Relaxed structures: P4/mmm MnGa(001) on Fm-3m TaN(100)

5 cells of MnGa(001) on 4 of TaN(100), with [2-10] along [011]; the film is strained by +0.4% and +0.4% in the plane and −0.4% along its normal. The learned potential PET-MAD placed the film on the substrate, for up to three pairs of terminations. DFT then relaxed up to 6 Å on each side of the interface, with the rest of the substrate held and the rest of the film rigid, and the same atoms of each slab alone.

The interface (20 Ga, 20 Mn, 24 N and 24 Ta atoms), relaxed in r2SCAN+rVV10:
88
Lattice="6.2063 0 0 0 6.2063 0 0 0 40.32" pbc="T T F"
N 2.826 3.003 7.02
N 5.929 3.003 7.02
N 2.826 6.106 7.02
N 5.929 6.106 7.02
Ta 1.272 1.448 7.381
Ta 4.376 1.448 7.381
Ta 1.272 4.551 7.381
Ta 4.376 4.551 7.381
Ta 2.865 3.025 9.307
Ta 5.969 3.025 9.307
Ta 2.865 6.128 9.307
Ta 5.969 6.128 9.307
N 1.314 1.476 9.558
N 4.418 1.476 9.558
N 1.314 4.58 9.558
N 4.418 4.58 9.558
N 2.802 3.011 11.562
N 5.905 3.011 11.562
N 2.802 6.114 11.562
N 5.905 6.114 11.562
Ta 1.259 1.462 11.773
Ta 4.362 1.462 11.773
Ta 1.259 4.565 11.773
Ta 4.362 4.565 11.773
Ta 2.69 3.029 13.794
Ta 6.064 3.024 13.802
Ta 3.007 6.138 13.791
Ta 5.742 6.139 13.785
N 1.276 1.299 13.906
N 1.269 4.763 13.864
N 4.376 1.625 14.029
N 4.379 4.433 14.008
N 2.87 2.984 16.023
Ta 1.288 4.461 15.989
N 2.784 6.134 16.024
N 5.963 6.109 15.993
Ta 1.261 1.538 16.059
N 5.89 2.999 16.058
Ta 4.373 4.565 16.246
Ta 4.378 1.45 16.288
N 1.273 1.48 18.111
N 1.262 4.583 18.064
Ta 2.868 3.065 18.299
Ta 5.789 3.224 18.337
Ta 2.953 5.96 18.308
Ta 5.862 6.117 18.284
N 4.371 1.488 18.549
N 4.373 4.607 19.178
Mn 4.38 1.504 20.532
Mn 1.738 0.276 20.748
Mn 0.774 2.787 20.791
Mn 3.158 4.122 20.774
Mn 5.576 5.124 20.778
Ga 6.181 0.902 22.517
Ga 2.555 2.136 22.516
Ga 4.987 3.328 22.526
Ga 1.266 4.635 22.549
Ga 3.744 5.921 22.524
Mn 1.887 0.29 24.339
Mn 0.642 2.754 24.332
Mn 3.128 4.012 24.315
Mn 5.608 5.239 24.315
Mn 4.368 1.522 24.364
Ga 0.024 0.902 26.133
Ga 2.506 2.143 26.133
Ga 4.989 3.384 26.133
Ga 1.265 4.625 26.133
Ga 3.748 5.867 26.133
Mn 1.886 0.281 27.947
Mn 4.368 1.522 27.947
Mn 0.645 2.764 27.947
Mn 3.127 4.005 27.947
Mn 5.61 5.246 27.947
Ga 0.024 0.902 29.761
Ga 2.506 2.143 29.761
Ga 4.989 3.384 29.761
Ga 1.265 4.625 29.761
Ga 3.748 5.867 29.761
Mn 1.886 0.281 31.575
Mn 4.368 1.522 31.575
Mn 0.645 2.764 31.575
Mn 3.127 4.005 31.575
Mn 5.61 5.246 31.575
Ga 0.024 0.902 33.389
Ga 2.506 2.143 33.389
Ga 4.989 3.384 33.389
Ga 1.265 4.625 33.389
Ga 3.748 5.867 33.389

The strained slab of P4/mmm MnGa(001) alone (20 Ga and 20 Mn atoms), relaxed in r2SCAN+rVV10:
40
Lattice="6.2063 0 0 0 6.2063 0 0 0 25.92" pbc="T T F"
Mn 1.947 0.298 6.668
Mn 4.429 1.539 6.668
Mn 0.706 2.78 6.668
Mn 3.188 4.021 6.668
Mn 5.671 5.263 6.668
Ga 0.085 0.918 8.449
Ga 2.568 2.159 8.449
Ga 5.05 3.401 8.449
Ga 1.326 4.642 8.449
Ga 3.809 5.883 8.449
Mn 1.947 0.298 10.246
Mn 4.429 1.539 10.246
Mn 0.706 2.78 10.246
Mn 3.188 4.021 10.246
Mn 5.671 5.263 10.246
Ga 0.085 0.918 12.053
Ga 2.568 2.159 12.053
Ga 5.05 3.401 12.053
Ga 1.326 4.642 12.053
Ga 3.809 5.883 12.053
Mn 1.947 0.298 13.867
Mn 4.429 1.539 13.867
Mn 0.706 2.78 13.867
Mn 3.188 4.021 13.867
Mn 5.671 5.263 13.867
Ga 0.085 0.918 15.681
Ga 2.568 2.159 15.681
Ga 5.05 3.401 15.681
Ga 1.326 4.642 15.681
Ga 3.809 5.883 15.681
Mn 1.947 0.298 17.494
Mn 4.429 1.539 17.494
Mn 0.706 2.78 17.494
Mn 3.188 4.021 17.494
Mn 5.671 5.263 17.494
Ga 0.085 0.918 19.308
Ga 2.568 2.159 19.308
Ga 5.05 3.401 19.308
Ga 1.326 4.642 19.308
Ga 3.809 5.883 19.308

The interface (20 Ga, 20 Mn, 24 N and 24 Ta atoms), relaxed in r2SCAN+rVV10:
88
Lattice="6.2063 0 0 0 6.2063 0 0 0 40.32" pbc="T T F"
N 2.826 3.003 6.826
N 5.929 3.003 6.826
N 2.826 6.106 6.826
N 5.929 6.106 6.826
Ta 1.272 1.448 7.187
Ta 4.376 1.448 7.187
Ta 1.272 4.551 7.187
Ta 4.376 4.551 7.187
Ta 2.865 3.025 9.112
Ta 5.969 3.025 9.112
Ta 2.865 6.128 9.112
Ta 5.969 6.128 9.112
N 1.314 1.476 9.363
N 4.418 1.476 9.363
N 1.314 4.58 9.363
N 4.418 4.58 9.363
N 2.802 3.011 11.367
N 5.905 3.011 11.367
N 2.802 6.114 11.367
N 5.905 6.114 11.367
Ta 1.259 1.462 11.578
Ta 4.362 1.462 11.578
Ta 1.259 4.565 11.578
Ta 4.362 4.565 11.578
Ta 5.951 0.094 13.611
Ta 5.942 2.858 13.59
Ta 2.829 3.163 13.636
Ta 2.814 5.967 13.604
N 4.205 1.453 13.717
N 1.095 4.569 13.712
N 4.558 4.585 13.697
N 1.447 1.471 13.785
N 5.868 3.113 15.784
Ta 4.256 4.587 15.842
N 2.811 6.152 15.814
Ta 4.505 1.438 15.871
N 2.89 2.923 15.905
Ta 1.352 4.491 15.861
N 5.961 6.022 15.883
Ta 1.218 1.512 15.986
N 4.348 4.534 17.906
N 4.362 1.326 17.953
Ta 6.084 2.86 18.004
N 1.346 4.622 17.958
N 1.505 1.281 18.084
Ta 6.064 0.001 18.163
Ta 2.76 2.931 18.182
Ta 2.947 6.01 18.753
Ga 6.035 2.913 20.747
Ga 4.837 5.498 20.74
Ga 1.036 0.339 20.791
Ga 3.467 1.717 20.764
Ga 2.392 4.119 20.754
Mn 5.423 1.077 22.623
Mn 1.667 2.309 22.62
Mn 4.191 3.526 22.608
Mn 0.43 4.758 22.616
Mn 2.931 6.021 22.584
Ga 1.07 0.432 24.409
Ga 3.544 1.678 24.408
Ga 6.031 2.921 24.421
Ga 2.314 4.165 24.407
Ga 4.788 5.407 24.407
Mn 5.412 1.062 26.207
Mn 1.688 2.303 26.207
Mn 4.171 3.544 26.207
Mn 0.447 4.785 26.207
Mn 2.93 6.027 26.207
Ga 1.068 0.441 28.021
Ga 3.55 1.682 28.021
Ga 6.033 2.924 28.021
Ga 2.309 4.165 28.021
Ga 4.792 5.406 28.021
Mn 5.412 1.062 29.835
Mn 1.688 2.303 29.835
Mn 4.171 3.544 29.835
Mn 0.447 4.785 29.835
Mn 2.93 6.027 29.835
Ga 1.068 0.441 31.649
Ga 3.55 1.682 31.649
Ga 6.033 2.924 31.649
Ga 2.309 4.165 31.649
Ga 4.792 5.406 31.649
Mn 5.412 1.062 33.463
Mn 1.688 2.303 33.463
Mn 4.171 3.544 33.463
Mn 0.447 4.785 33.463
Mn 2.93 6.027 33.463

The strained slab of P4/mmm MnGa(001) alone (20 Ga and 20 Mn atoms), relaxed in r2SCAN+rVV10:
40
Lattice="6.2063 0 0 0 6.2063 0 0 0 25.92" pbc="T T F"
Ga 1.054 0.539 6.612
Ga 3.537 1.781 6.612
Ga 6.019 3.022 6.612
Ga 2.296 4.263 6.612
Ga 4.778 5.505 6.612
Mn 5.399 1.16 8.425
Mn 1.675 2.401 8.425
Mn 4.157 3.643 8.425
Mn 0.434 4.884 8.425
Mn 2.916 6.125 8.425
Ga 1.054 0.539 10.239
Ga 3.537 1.781 10.239
Ga 6.019 3.022 10.239
Ga 2.296 4.263 10.239
Ga 4.778 5.505 10.239
Mn 5.399 1.16 12.053
Mn 1.675 2.401 12.053
Mn 4.157 3.643 12.053
Mn 0.434 4.884 12.053
Mn 2.916 6.125 12.053
Ga 1.054 0.539 13.867
Ga 3.537 1.781 13.867
Ga 6.019 3.022 13.867
Ga 2.296 4.263 13.867
Ga 4.778 5.505 13.867
Mn 5.399 1.16 15.681
Mn 1.675 2.401 15.681
Mn 4.157 3.643 15.681
Mn 0.434 4.884 15.681
Mn 2.916 6.125 15.681
Ga 1.054 0.539 17.494
Ga 3.537 1.781 17.494
Ga 6.019 3.022 17.494
Ga 2.296 4.263 17.494
Ga 4.778 5.505 17.494
Mn 5.399 1.16 19.308
Mn 1.675 2.401 19.308
Mn 4.157 3.643 19.308
Mn 0.434 4.884 19.308
Mn 2.916 6.125 19.308
